Relaxed point defects in ZnSiPAs (Cc)

Each is one defect in a periodic cell, named by the atoms that it adds and removes. Nearby atoms may have rearranged, and its site needn't be the most stable one. Unless it was free, the lattice is the bulk crystal's, which may come from another functional.

One P vacancy (As12P11Si12Zn12, charge -3), loosely relaxed in r2SCAN:
47
Lattice="-3.8637 7.7659 -5.3221 -3.9069 7.7659 5.3547 7.7706 7.7659 -0.0326" pbc="T T T"
P -2.037 10.692 -4.051
P 1.88 14.484 -4.001
As -1.872 6.929 -3.936
Si 1.9 12.624 -2.656
Zn 1.88 16.445 -2.663
Zn -2.004 4.847 -2.607
Zn 1.839 8.738 -2.639
Si -1.841 8.951 -2.621
Zn -1.926 12.57 -2.597
As 0.03 5.008 -1.252
As -3.835 8.744 -1.315
As 3.953 8.724 -1.333
P -3.945 12.731 -1.286
P 3.787 12.71 -1.343
As -3.799 16.475 -1.341
As 0.08 20.349 -1.309
Si 0.023 9.382 -1.234
As 0.045 12.053 -1.223
P -0.005 16.487 -1.236
Si -0.005 2.99 -0.019
Si 3.908 6.766 -0.014
Zn -0.092 14.426 0.04
Si 3.932 14.549 -0.032
Si -3.851 14.569 0.033
Si 0.093 18.389 0.014
Zn -3.963 18.537 -0.004
Zn -0.062 22.451 0.038
Zn -0.04 7.292 0.062
Zn -3.898 10.778 0.138
Zn 3.743 10.778 0.086
As -1.75 10.809 1.239
P 1.796 10.522 1.309
As 5.857 10.77 1.343
As -1.867 18.498 1.298
P -2.011 6.798 1.35
As 2.008 6.872 1.404
P -2.023 14.518 1.385
As 2.007 14.563 1.351
P 1.889 18.401 1.382
Zn -2.039 8.838 2.618
Zn 1.867 12.43 2.647
Si -1.9 4.97 2.686
Si 2.079 8.859 2.689
Si -1.995 12.627 2.662
Si 1.968 16.542 2.678
P -3.963 8.878 4.031
P -0.111 12.733 3.979

One P vacancy (As12P11Si12Zn12, charge +1), loosely relaxed in r2SCAN:
47
Lattice="-3.8637 7.7659 -5.3221 -3.9069 7.7659 5.3547 7.7706 7.7659 -0.0326" pbc="T T T"
As -1.868 6.86 -3.965
P -1.976 10.613 -3.978
As 1.965 10.756 -4.027
P 1.895 14.501 -3.996
Zn 2.168 8.659 -2.878
Zn -2.025 4.791 -2.683
Zn -2.01 12.573 -2.678
Si 1.983 12.676 -2.662
Zn 1.872 16.454 -2.675
Si -1.816 8.814 -2.598
As 0.061 4.762 -1.373
P 3.827 12.698 -1.353
As -3.799 8.699 -1.336
As 3.982 8.714 -1.315
As 0.037 12.551 -1.341
P -3.949 12.703 -1.331
As -3.832 16.46 -1.328
P -0.064 16.593 -1.333
As 0.042 20.354 -1.324
Si -0.011 10.539 -0.097
Si 0.033 2.847 0.022
Si 3.94 6.751 -0.031
Zn -3.964 10.745 0.006
Zn 3.801 10.781 0.012
Si -3.874 14.522 -0.005
Si 3.907 14.529 -0.042
Zn -0.087 14.632 -0.003
Si 0.034 18.411 0.008
Zn -3.996 18.516 -0.007
Zn -0.091 22.415 0.026
Zn -0.053 6.603 0.164
P -2.046 6.748 1.343
As 2.005 6.88 1.312
P 1.842 10.607 1.28
As -1.905 10.702 1.315
As 5.863 10.73 1.323
P -2.04 14.461 1.334
As 1.976 14.612 1.317
P 1.877 18.381 1.32
Zn 1.854 12.564 2.633
Si -1.923 4.908 2.681
Zn -2.03 8.691 2.679
Si 1.967 8.82 2.653
Si -1.895 12.645 2.659
Si 1.986 16.558 2.654
P -3.958 8.802 4.029
P -0.071 12.701 3.987

One P vacancy (As12P11Si12Zn12, charge -1), relaxed in r2SCAN:
47
Lattice="-3.8637 7.7659 -5.3221 -3.9069 7.7659 5.3547 7.7706 7.7659 -0.0326" pbc="T T T"
P -1.968 10.589 -4.105
As 1.982 10.71 -3.997
P 1.877 14.484 -3.974
Si -1.48 8.735 -2.85
Zn 1.187 8.676 -2.754
Zn -1.952 4.805 -2.663
Zn -1.951 12.469 -2.694
Si 1.954 12.63 -2.643
Zn 2.019 16.446 -2.649
As -3.527 8.678 -1.422
As 3.74 8.679 -1.434
P -3.918 12.626 -1.387
P 3.835 12.692 -1.362
As 0.039 12.294 -1.253
As -3.8 16.416 -1.341
P 0.037 16.527 -1.283
As 0.065 20.328 -1.327
As 0.061 5.013 -1.25
Si -3.853 14.431 -0.059
Si 3.978 14.55 -0.065
Zn -3.934 18.54 -0.066
Si 0.011 2.955 -0.03
Si 3.915 6.797 -0.023
Zn -3.898 10.673 -0.018
Zn 3.789 10.714 -0.043
Zn -0.085 14.513 0.021
Si 0.056 18.382 0.025
Zn -0.123 22.411 -0.003
Zn -0.038 7.593 0.123
Si 0.066 10.228 0.17
As -5.803 14.554 1.243
P -1.99 6.772 1.33
As 5.852 10.713 1.3
P -2.067 14.498 1.336
As 2.019 14.611 1.291
P 1.915 18.375 1.311
As 1.993 6.849 1.357
P 1.926 10.604 1.418
As -1.911 10.736 1.414
Si -1.904 4.904 2.643
Si 1.864 16.552 2.642
Zn -2.111 8.687 2.727
Si 2.071 8.774 2.716
Zn 1.886 12.587 2.659
Si -1.949 12.697 2.709
P -4.079 8.849 4.038
P -0.066 12.75 3.974

One P vacancy (As12P11Si12Zn12, charge -2, atomic moments summing to 0.5 μB), loosely relaxed in r2SCAN:
47
Lattice="-3.8637 7.7659 -5.3221 -3.9069 7.7659 5.3547 7.7706 7.7659 -0.0326" pbc="T T T"
P -2.058 10.683 -4.028
P 1.889 14.487 -4
As -1.874 6.911 -3.941
Zn 1.861 8.721 -2.692
Si 1.907 12.622 -2.669
Zn 1.884 16.44 -2.659
Zn -2.005 4.833 -2.613
Si -1.857 8.921 -2.629
Zn -1.926 12.56 -2.589
P 3.787 12.702 -1.35
As 0.026 5.014 -1.26
As 3.94 8.716 -1.35
As -3.833 8.75 -1.306
Si 0.051 9.375 -1.303
P -3.93 12.708 -1.282
As -3.841 16.474 -1.316
P -0.018 16.495 -1.27
As 0.1 20.366 -1.314
As 0.077 12.041 -1.234
Si -0.011 2.988 -0.033
Si 3.911 6.781 0.004
Zn 3.765 10.764 0.042
Zn -0.099 14.444 0.042
Si 3.93 14.543 -0.039
Si -3.858 14.551 0.032
Si 0.078 18.395 -0.011
Zn -3.984 18.541 0.018
Zn -0.063 22.46 0.038
Zn -0.047 7.269 0.054
Zn -3.869 10.767 0.15
P -2.016 6.813 1.349
As -1.706 10.792 1.272
As 5.863 10.758 1.346
As 2.001 14.587 1.339
As -1.864 18.506 1.285
As 1.992 6.864 1.401
P 1.895 10.61 1.414
P -2.03 14.484 1.376
P 1.888 18.408 1.353
Zn -2.062 8.833 2.634
Si -1.89 4.971 2.674
Si 2.016 8.823 2.716
Zn 1.849 12.538 2.717
Si -1.991 12.61 2.678
Si 1.96 16.562 2.666
P -3.982 8.874 4.028
P -0.128 12.74 4.014

One P vacancy (As12P11Si12Zn12, charge -4, atomic moments summing to 0.5 μB), loosely relaxed in r2SCAN:
47
Lattice="-3.8637 7.7659 -5.3221 -3.9069 7.7659 5.3547 7.7706 7.7659 -0.0326" pbc="T T T"
As -1.885 6.878 -3.979
P -2.029 10.645 -4.007
As 2.021 10.779 -3.997
P 1.902 14.534 -4.032
Zn 1.874 16.46 -2.65
Zn -2.007 4.83 -2.607
Zn 1.781 8.718 -2.638
Si -1.821 8.853 -2.608
Zn -1.868 12.577 -2.598
Si 1.877 12.724 -2.628
As 3.938 8.725 -1.352
As -3.837 8.74 -1.31
P -3.913 12.728 -1.31
P 3.785 12.725 -1.337
As -3.794 16.485 -1.339
As 0.082 20.35 -1.314
As 0.025 4.962 -1.245
Si -0.036 9.206 -1.212
As 0.099 12.239 -1.203
P -0.015 16.523 -1.229
Si 0.03 2.956 -0.014
Si 3.906 6.78 -0.009
Zn -0.069 7.168 0.016
Zn -0.082 14.442 -0.037
Si -3.842 14.559 0.024
Si 3.924 14.556 -0.01
Si 0.049 18.405 0.025
Zn -3.964 18.539 0.026
Zn -0.058 22.438 -0.003
Zn -3.888 10.785 0.139
Zn 3.737 10.774 0.079
As -1.737 10.829 1.222
P 1.809 10.551 1.328
As 5.877 10.776 1.334
P -2.019 6.799 1.375
As 1.999 6.881 1.39
P -2.016 14.501 1.372
As 1.993 14.583 1.364
P 1.872 18.397 1.366
Zn -2.019 8.868 2.606
Si -1.894 4.969 2.696
Si 2.081 8.877 2.68
Zn 1.864 12.444 2.657
Si -1.999 12.613 2.663
Si 1.975 16.55 2.682
P -3.949 8.872 4.026
P -0.121 12.734 3.994

One As vacancy (As11P12Si12Zn12, charge +3), relaxed in r2SCAN:
47
Lattice="-3.8637 7.7659 -5.3221 -3.9069 7.7659 5.3547 7.7706 7.7659 -0.0326" pbc="T T T"
As -1.895 6.827 -3.969
P -1.962 10.598 -3.984
P 1.897 14.562 -4.032
Si 2.417 12.731 -2.986
Zn -2.326 12.57 -2.833
Zn -1.994 4.752 -2.664
Zn 1.955 8.643 -2.701
Si -1.915 8.768 -2.65
Zn 1.922 16.491 -2.692
As 3.959 8.657 -1.363
P -0.016 8.838 -1.401
P -0.026 16.622 -1.382
As 0.055 4.827 -1.326
As -3.834 8.694 -1.321
P -4.008 12.694 -1.284
P 3.806 12.67 -1.299
As -3.832 16.456 -1.298
Si 3.931 6.72 -0.054
Si 0.042 2.884 0.006
Zn -0.024 6.871 0.022
Zn -4.023 10.723 -0.011
Zn 3.809 10.667 -0.028
Si -3.882 14.522 0.022
Si 3.938 14.542 -0.032
Si 0.066 18.433 -0.042
Zn -3.964 18.52 0.014
Zn -0.018 22.42 -0.044
Zn -0.093 14.964 0.206
Si -0.042 10.248 0.273
P -1.994 6.738 1.32
P 1.868 10.577 1.324
As -1.984 10.728 1.347
As 5.857 10.742 1.294
P -2.03 14.448 1.314
As 2 14.564 1.314
P 1.862 18.364 1.324
As -1.89 18.484 1.317
As 2.046 6.836 1.36
Si 1.971 16.529 2.645
Si -1.946 4.911 2.656
Zn -2.024 8.624 2.702
Si 1.965 8.762 2.699
Zn 1.834 12.531 2.654
Si -1.906 12.665 2.704
P -3.966 8.842 4.004
As 3.891 12.598 3.955
P -0.074 12.668 3.999

One As vacancy (As11P12Si12Zn12, charge -3), loosely relaxed in r2SCAN:
47
Lattice="-3.8637 7.7659 -5.3221 -3.9069 7.7659 5.3547 7.7706 7.7659 -0.0326" pbc="T T T"
P 1.89 14.419 -3.969
P -1.926 10.702 -3.868
As 1.977 10.8 -3.898
Zn 1.869 8.63 -2.765
Zn -2.034 4.782 -2.657
Si -1.862 8.777 -2.664
Zn 1.864 16.4 -2.696
Zn -1.603 12.659 -2.166
Si 1.654 12.69 -2.25
As 3.924 8.68 -1.369
P -0.051 8.799 -1.355
As 0.054 4.816 -1.344
As -3.815 8.674 -1.316
P -3.927 12.705 -1.319
P 3.822 12.702 -1.343
As -3.821 16.472 -1.31
P -0.086 16.568 -1.337
As 0.03 20.324 -1.348
Zn -0.163 14.222 -0.573
Si 0.071 10.934 -0.418
Si 0.09 2.908 0.044
Si 3.951 6.755 0.012
Zn -0.046 6.88 0.021
Zn 3.823 10.755 0.002
Si -3.84 14.514 0.014
Si 3.941 14.486 -0.01
Si -0.034 18.387 0.021
Zn -0.14 22.39 -0.002
Zn -3.916 10.75 0.053
Zn -3.926 18.526 0.063
P 1.811 10.608 1.215
P -1.929 14.444 1.244
As 1.891 14.544 1.179
As -1.805 10.715 1.293
As 5.899 10.726 1.333
As -5.801 14.61 1.337
P 1.854 18.362 1.304
P -2.004 6.74 1.373
As 2.006 6.789 1.394
Si 1.969 8.827 2.603
Zn 1.848 12.517 2.594
Si -1.906 12.637 2.628
Si 1.934 16.508 2.61
Si -1.902 4.905 2.701
Zn -2.023 8.72 2.68
P -3.975 8.826 4.02
P -0.08 12.703 3.997

One As vacancy (As11P12Si12Zn12, charge +1), loosely relaxed in r2SCAN:
47
Lattice="-3.8637 7.7659 -5.3221 -3.9069 7.7659 5.3547 7.7706 7.7659 -0.0326" pbc="T T T"
As -1.89 6.84 -3.982
P -1.947 10.604 -3.987
As 1.991 10.666 -3.986
P 1.85 14.381 -3.904
Zn -2.279 12.575 -2.803
Zn -2.025 4.775 -2.656
Zn 1.919 8.598 -2.704
Zn 1.902 16.399 -2.689
Si -1.873 8.77 -2.647
Si 1.884 12.514 -2.513
As 0.073 4.812 -1.355
P -0.011 8.829 -1.368
P -0.074 16.668 -1.387
As -3.82 8.681 -1.314
As 3.956 8.652 -1.33
P -4 12.677 -1.279
P 3.81 12.665 -1.326
As -3.844 16.461 -1.338
As 0.031 20.369 -1.332
Si 0.172 10.776 -0.202
Si 0.059 2.883 -0.011
Si 3.952 6.71 0.006
Zn -0.037 6.876 0.001
Zn 3.873 10.723 -0.007
Si -3.874 14.527 0.001
Si 3.929 14.5 -0.038
Zn -3.935 18.508 0.009
Si 0.038 18.455 0.02
Zn -0.099 22.405 0.04
Zn -3.936 10.715 0.054
Zn -0.088 14.938 0.136
As -1.796 10.744 1.236
P -2.005 6.698 1.314
P 1.906 10.644 1.26
As 5.897 10.693 1.324
P -2.009 14.439 1.286
As 1.988 14.578 1.316
P 1.882 18.37 1.336
As 2.019 6.846 1.356
Zn -2.003 8.667 2.609
Si 1.934 8.822 2.627
Si -1.896 12.625 2.642
Si -1.945 4.886 2.671
Zn 1.847 12.529 2.653
Si 1.967 16.538 2.666
P -3.942 8.811 4.001
P -0.084 12.683 3.996

One As vacancy (As11P12Si12Zn12, charge -1), loosely relaxed in r2SCAN:
47
Lattice="-3.8637 7.7659 -5.3221 -3.9069 7.7659 5.3547 7.7706 7.7659 -0.0326" pbc="T T T"
P 1.969 14.504 -4.086
P -1.928 10.573 -3.971
As 1.981 10.811 -3.92
Zn 1.855 8.671 -2.725
Zn 1.9 16.414 -2.724
Zn -2.036 4.764 -2.635
Si -1.852 8.723 -2.641
Zn -2.012 12.514 -2.639
Si 1.721 12.829 -2.516
As 3.917 8.691 -1.371
P 3.776 12.712 -1.388
P -0.069 16.624 -1.38
As 0.069 20.321 -1.364
As 0.063 4.807 -1.329
As -3.815 8.676 -1.319
P -0.045 8.814 -1.305
P -3.931 12.655 -1.294
As -3.815 16.44 -1.316
Si -0.093 10.876 -0.201
Zn -0.038 22.392 -0.053
Si 0.064 2.872 0.003
Si 3.985 6.761 -0.029
Zn -0.011 6.854 0.029
Zn 3.775 10.778 -0.033
Si -3.826 14.497 0.005
Si 3.959 14.482 -0.042
Zn -0.043 14.743 0.003
Si -0.007 18.427 0.044
Zn -3.897 18.506 0.026
Zn -3.935 10.707 0.077
P 1.782 10.621 1.223
P -1.981 6.705 1.346
As 5.873 10.711 1.285
P -1.971 14.433 1.3
As -5.771 14.571 1.345
As 2.006 14.558 1.307
P 1.863 18.357 1.327
As 2.068 6.799 1.389
As -1.897 10.652 1.393
Si 1.95 8.817 2.609
Zn 1.856 12.487 2.638
Si -1.894 4.866 2.66
Zn -2.017 8.629 2.698
Si -1.909 12.607 2.671
Si 1.951 16.533 2.654
P -3.961 8.816 4
P -0.072 12.691 4.002

One As vacancy (As11P12Si12Zn12, charge +2, atomic moments summing to 0.4 μB), loosely relaxed in r2SCAN:
47
Lattice="-3.8637 7.7659 -5.3221 -3.9069 7.7659 5.3547 7.7706 7.7659 -0.0326" pbc="T T T"
As -1.882 6.824 -3.965
P -1.957 10.59 -3.985
P 1.89 14.54 -4.026
Si 2.379 12.705 -2.955
Zn -2.298 12.556 -2.804
Zn -1.975 4.744 -2.665
Zn 1.894 8.63 -2.673
Zn 1.922 16.47 -2.674
Si -1.887 8.762 -2.642
As 3.941 8.662 -1.359
P -0.052 16.613 -1.389
As 0.065 4.813 -1.315
As -3.824 8.701 -1.312
P -0.04 8.811 -1.348
P -4.009 12.682 -1.278
P 3.823 12.679 -1.307
As -3.833 16.453 -1.308
As 0.032 20.36 -1.345
Si 0.042 2.871 0.005
Si 3.915 6.721 -0.047
Zn -0.045 6.867 0.023
Si 0.004 10.601 0.022
Zn -3.968 10.731 0.045
Zn 3.805 10.689 -0.01
Si -3.873 14.518 0.016
Si 3.934 14.544 -0.024
Si 0.061 18.42 -0.036
Zn -3.961 18.52 0.002
Zn -0.01 22.415 -0.025
Zn -0.1 14.932 0.187
P -2.004 6.722 1.332
P 1.862 10.605 1.297
As 5.861 10.724 1.302
P -2.031 14.448 1.323
As 1.99 14.554 1.323
P 1.863 18.353 1.324
As -1.897 18.463 1.325
As 2.029 6.827 1.368
As -1.925 10.695 1.358
Si -1.947 4.895 2.663
Zn -2.022 8.628 2.69
Si 1.945 8.792 2.654
Zn 1.847 12.508 2.658
Si -1.918 12.631 2.676
Si 1.962 16.523 2.653
P -3.969 8.821 4.007
P -0.083 12.678 3.991

One As vacancy (As11P12Si12Zn12, charge -2, atomic moments summing to 0.5 μB), loosely relaxed in r2SCAN:
47
Lattice="-3.8637 7.7659 -5.3221 -3.9069 7.7659 5.3547 7.7706 7.7659 -0.0326" pbc="T T T"
P 1.934 14.513 -4.04
P -1.935 10.656 -3.886
As 1.951 10.835 -3.889
Zn 1.875 8.646 -2.764
Si -1.861 8.746 -2.657
Zn 1.86 16.452 -2.699
Zn -2.026 4.777 -2.648
Si 1.74 12.862 -2.413
Zn -1.614 12.534 -2.209
As 3.915 8.686 -1.37
P 3.813 12.731 -1.358
As 0.045 20.313 -1.359
As 0.064 4.822 -1.335
As -3.822 8.682 -1.323
P -0.048 8.793 -1.335
P -3.906 12.689 -1.316
As -3.819 16.468 -1.304
P -0.101 16.574 -1.343
Zn -0.048 14.243 -0.527
Si -0.1 10.863 -0.277
Si 0.076 2.9 0.034
Si 3.944 6.763 0
Zn 3.771 10.773 -0.027
Si -3.817 14.505 0.008
Si 3.95 14.505 -0.009
Si -0.041 18.4 0.04
Zn -0.074 22.384 -0.039
Zn -0.02 6.859 0.053
Zn -3.957 10.741 0.051
Zn -3.937 18.527 0.057
P 1.764 10.62 1.204
P -1.897 14.434 1.222
As 1.919 14.547 1.206
As 5.871 10.744 1.299
As -5.775 14.589 1.335
P 1.841 18.362 1.317
P -1.992 6.731 1.372
As 2.038 6.751 1.439
As -1.897 10.685 1.36
Si 1.954 8.818 2.601
Zn 1.849 12.511 2.605
Si -1.903 12.65 2.642
Si 1.932 16.512 2.62
Si -1.887 4.893 2.691
Zn -2.021 8.675 2.708
P -3.976 8.824 4.013
P -0.076 12.702 4.002

One Zn vacancy (As12P12Si12Zn11, charge -2), loosely relaxed in r2SCAN:
47
Lattice="-3.8637 7.7659 -5.3221 -3.9069 7.7659 5.3547 7.7706 7.7659 -0.0326" pbc="T T T"
P 2.008 14.448 -4.123
P -1.996 10.624 -4.004
Zn -2.021 4.873 -2.76
Zn 1.887 8.659 -2.663
Si -1.875 8.753 -2.703
Zn -2.013 12.562 -2.658
Si 1.986 12.698 -2.724
Zn 1.904 16.357 -2.749
As 0.03 4.819 -1.361
As 3.946 8.679 -1.351
P 3.822 12.701 -1.369
P -0.038 16.564 -1.36
As -3.815 8.689 -1.331
P -0.06 8.819 -1.321
As 0.061 12.561 -1.336
P -3.945 12.703 -1.314
As -3.83 16.443 -1.319
As 0.091 20.451 -1.184
Si 0.027 2.85 -0.04
Si 3.973 6.749 0.015
Zn -0.078 6.858 0.008
Si 0.043 10.637 0.023
Zn -3.952 10.742 0.019
Zn 3.825 10.748 -0.025
Si 3.926 14.517 -0.023
Zn -0.059 14.624 0
Si 0.045 18.413 -0.048
Zn -3.95 18.509 0.02
Si -3.877 14.515 0.052
As -5.913 14.668 1.21
As 1.993 6.848 1.323
P 1.891 10.626 1.346
As 5.874 10.719 1.318
P -2.004 14.484 1.34
As 1.992 14.619 1.342
P 1.867 18.377 1.311
As -1.89 18.47 1.349
P -2.016 6.707 1.356
As -1.901 10.706 1.381
Si -1.96 4.874 2.718
Zn -2.102 8.64 2.743
Si 1.975 8.778 2.662
Zn 1.943 12.574 2.731
Si -1.913 12.671 2.688
Si 2.01 16.578 2.686
P -0.074 12.705 4.007
P -4.013 8.736 4.118

One Zn vacancy (As12P12Si12Zn11, charge -1, atomic moments summing to 0.5 μB), loosely relaxed in r2SCAN:
47
Lattice="-3.8637 7.7659 -5.3221 -3.9069 7.7659 5.3547 7.7706 7.7659 -0.0326" pbc="T T T"
P 2.016 14.441 -4.129
P -2.005 10.637 -4.026
Zn 1.905 16.357 -2.753
Zn -2.03 4.812 -2.707
Zn 1.879 8.668 -2.663
Si -1.932 8.777 -2.73
Zn -2 12.564 -2.668
Si 1.985 12.695 -2.721
As 0.042 4.847 -1.36
P -0.084 8.809 -1.357
P 3.812 12.696 -1.357
P -0.031 16.572 -1.366
As -3.834 8.689 -1.328
As 3.939 8.679 -1.349
As 0.057 12.574 -1.339
P -3.922 12.686 -1.321
As -3.831 16.451 -1.334
As 0.108 20.446 -1.185
Si 0.012 2.875 -0.047
Si 3.966 6.759 0.02
Zn -0.078 6.88 0.011
Si 0.03 10.641 0.005
Zn -3.949 10.744 0.026
Zn 3.82 10.745 -0.023
Si -3.848 14.514 0.007
Si 3.928 14.516 -0.02
Zn -0.066 14.631 -0.001
Si 0.052 18.399 -0.016
Zn -3.948 18.504 0.017
As -5.86 14.585 1.236
As 1.99 6.851 1.326
P 1.89 10.623 1.341
As 5.862 10.72 1.322
P -2.005 14.495 1.347
As 1.993 14.614 1.347
P 1.886 18.355 1.332
P -2.013 6.721 1.355
As -1.899 10.712 1.376
As -1.894 18.47 1.351
Si -1.929 4.892 2.711
Zn -2.103 8.655 2.735
Si 1.977 8.783 2.664
Zn 1.904 12.588 2.722
Si -1.911 12.674 2.682
Si 2.008 16.552 2.71
P -0.074 12.705 4.021
P -3.991 8.741 4.137

One Si vacancy (As12P12Si11Zn12, charge -4), loosely relaxed in r2SCAN:
47
Lattice="-3.8637 7.7659 -5.3221 -3.9069 7.7659 5.3547 7.7706 7.7659 -0.0326" pbc="T T T"
P 1.772 14.414 -4.055
As -1.889 6.852 -3.999
P -1.989 10.644 -3.995
As 2.002 10.729 -3.984
Zn -2.002 12.734 -2.778
Si -1.873 8.805 -2.668
Si 2.075 12.74 -2.698
Zn 1.869 16.293 -2.711
Zn -2.003 4.789 -2.644
Zn 2.031 8.666 -2.616
P -0.035 8.797 -1.353
As 0.08 12.562 -1.374
P -0.096 16.589 -1.353
As 0.015 20.346 -1.351
As 0.072 4.799 -1.343
As -3.822 8.661 -1.33
P -3.933 12.718 -1.339
P 3.855 12.652 -1.28
As -3.847 16.485 -1.265
As 3.992 8.46 -1.192
Zn 3.808 10.609 -0.085
Si 0.031 2.866 0.002
Si 0.047 10.625 -0.025
Zn -3.961 10.741 -0.035
Si -3.837 14.524 0.026
Si 3.927 14.501 0.008
Zn -0.067 14.618 -0.01
Si 0.014 18.405 -0.009
Zn -3.956 18.643 -0.043
Zn 0.033 6.86 0.101
Zn -0.181 22.398 0.083
As 2.207 6.936 1.159
P 1.861 10.6 1.331
As -1.922 10.675 1.296
As 5.868 10.683 1.345
P 1.881 18.402 1.282
P -1.997 6.713 1.352
P -2.01 14.452 1.354
As 1.982 14.636 1.358
Si 1.907 8.703 2.615
Si -1.934 4.881 2.683
Zn -2.038 8.663 2.709
Zn 1.697 12.538 2.694
Si -1.837 12.587 2.691
Si 1.846 16.61 2.712
P -4.006 8.818 4.018
P -0.165 12.847 4.051

One Si vacancy (As12P12Si11Zn12, charge -3, atomic moments summing to 0.6 μB), loosely relaxed in r2SCAN:
47
Lattice="-3.8637 7.7659 -5.3221 -3.9069 7.7659 5.3547 7.7706 7.7659 -0.0326" pbc="T T T"
As -1.897 6.848 -3.996
P -1.998 10.64 -3.99
As 2.009 10.744 -3.978
P 1.81 14.408 -4.036
Zn -2.014 12.719 -2.769
Si -1.877 8.8 -2.667
Si 2.077 12.73 -2.673
Zn 1.86 16.312 -2.702
Zn -2.009 4.785 -2.647
Zn 2.002 8.691 -2.609
As 0.073 12.567 -1.376
P -0.099 16.586 -1.358
As 0.057 4.812 -1.328
As -3.82 8.672 -1.319
P -0.047 8.802 -1.336
P 3.864 12.618 -1.267
P -3.938 12.718 -1.337
As -3.854 16.511 -1.272
As 0.035 20.349 -1.345
As 3.968 8.361 -1.214
Zn 3.793 10.561 -0.078
Si 0.033 2.859 -0.006
Si 0.037 10.641 -0.023
Zn -3.97 10.763 -0.007
Si -3.855 14.543 0.021
Si 3.944 14.493 -0.004
Zn -0.064 14.62 -0.021
Si 0.014 18.402 -0.016
Zn -3.952 18.65 0.008
Zn 0.019 6.868 0.111
Zn -0.166 22.393 0.069
As 2.191 6.921 1.17
P 1.86 10.592 1.326
As -1.915 10.705 1.331
As 5.868 10.667 1.328
P -2.013 14.498 1.335
As 1.994 14.639 1.324
P 1.868 18.388 1.296
P -1.997 6.718 1.359
Si 1.902 8.703 2.612
Zn 1.788 12.559 2.644
Si -1.932 4.876 2.673
Zn -2.043 8.669 2.711
Si -1.882 12.665 2.685
Si 1.855 16.58 2.704
P -4.005 8.811 4.017
P -0.099 12.816 3.986

One interstitial P atom (As12P13Si12Zn12, charge +1), loosely relaxed in r2SCAN:
49
Lattice="-3.8637 7.7659 -5.3221 -3.9069 7.7659 5.3547 7.7706 7.7659 -0.0326" pbc="T T T"
As -1.957 6.799 -3.99
P -1.989 10.58 -3.982
As 1.986 10.72 -3.974
P 1.864 14.474 -3.969
Zn 1.959 8.563 -2.778
Si -1.88 8.736 -2.68
Zn -2.184 12.534 -2.732
Zn 1.929 16.443 -2.699
Zn -2.045 4.78 -2.612
Si 1.972 12.67 -2.619
P -0.019 8.609 -1.408
As 3.954 8.641 -1.383
As -0.137 12.235 -1.432
P -0.057 16.878 -1.447
As 0.018 4.72 -1.296
As -3.794 8.675 -1.328
P -4.034 12.631 -1.329
P 3.794 12.688 -1.282
As -3.847 16.438 -1.281
Zn 0.605 15.292 -0.079
Si 3.918 6.721 -0.009
Zn 0.005 6.753 0.005
Si -0.007 10.361 -0.014
Zn -3.985 10.705 0.028
Zn 3.782 10.682 -0.021
Si -3.989 14.454 -0.047
Si 4.09 14.537 -0.007
Zn -3.966 18.512 0.043
Si 0.014 18.567 0.012
Zn -0.13 22.408 0.01
Si 0.036 2.839 0.057
P -0.348 13.387 0.528
P 1.825 10.553 1.293
As 5.84 10.694 1.304
P -2.187 14.282 1.314
P 1.859 18.426 1.333
P -1.884 6.681 1.355
As 2.012 6.82 1.366
As -1.953 10.561 1.35
As 2.314 14.722 1.463
Zn 1.695 12.564 2.543
Si -1.983 4.861 2.671
Zn -2.048 8.575 2.728
Si 1.926 8.771 2.669
Si -1.988 12.493 2.715
Si 2.032 16.646 2.717
As 3.813 12.665 3.931
P -0.132 12.668 4.016
P -3.957 8.83 4.084

One interstitial P atom (As12P13Si12Zn12, charge +3), loosely relaxed in r2SCAN:
49
Lattice="-3.8637 7.7659 -5.3221 -3.9069 7.7659 5.3547 7.7706 7.7659 -0.0326" pbc="T T T"
P -2.029 10.598 -3.971
P 1.92 14.457 -4.017
Zn -1.973 4.78 -2.71
Zn 1.843 8.659 -2.681
Si -1.901 8.762 -2.662
Zn -1.977 12.553 -2.684
Si 2.02 12.631 -2.692
Zn 1.911 16.35 -2.638
As 3.94 8.55 -1.411
As 0.082 12.599 -1.371
P 3.862 12.661 -1.381
As 0.017 4.826 -1.333
As -3.806 8.649 -1.302
P -0.057 8.83 -1.329
P -3.85 12.677 -1.273
As -3.832 16.434 -1.288
P -0.014 16.527 -1.31
As 0.136 20.294 -1.331
Zn 3.968 10.569 -0.235
Si -0.001 10.692 -0.052
Si 0.065 2.879 -0.045
Zn -0.068 6.883 -0.017
Zn -3.924 10.7 0.014
Si -3.827 14.502 0.036
Si 3.969 14.475 -0.018
Zn -0.134 14.581 0.008
Si 0.029 18.319 0.025
Zn -0.092 22.483 0.002
Si 3.912 6.727 0.054
Zn -3.977 18.424 0.078
As 1.959 6.862 1.341
As -5.793 14.588 1.334
As 1.978 14.668 1.288
P 1.891 18.372 1.293
P -1.974 6.723 1.356
P 1.878 10.566 1.379
As -1.877 10.712 1.371
As 5.943 10.678 1.385
P -2.015 14.486 1.377
As -1.904 18.457 1.355
P 3.487 12.14 1.583
Si -1.75 4.919 2.699
Zn -1.985 8.663 2.675
Si -1.974 12.655 2.687
Si 1.999 16.576 2.659
Si 2.002 8.719 2.763
Zn 1.515 12.746 2.783
P -3.939 8.836 3.986
P -0.246 12.64 4.149
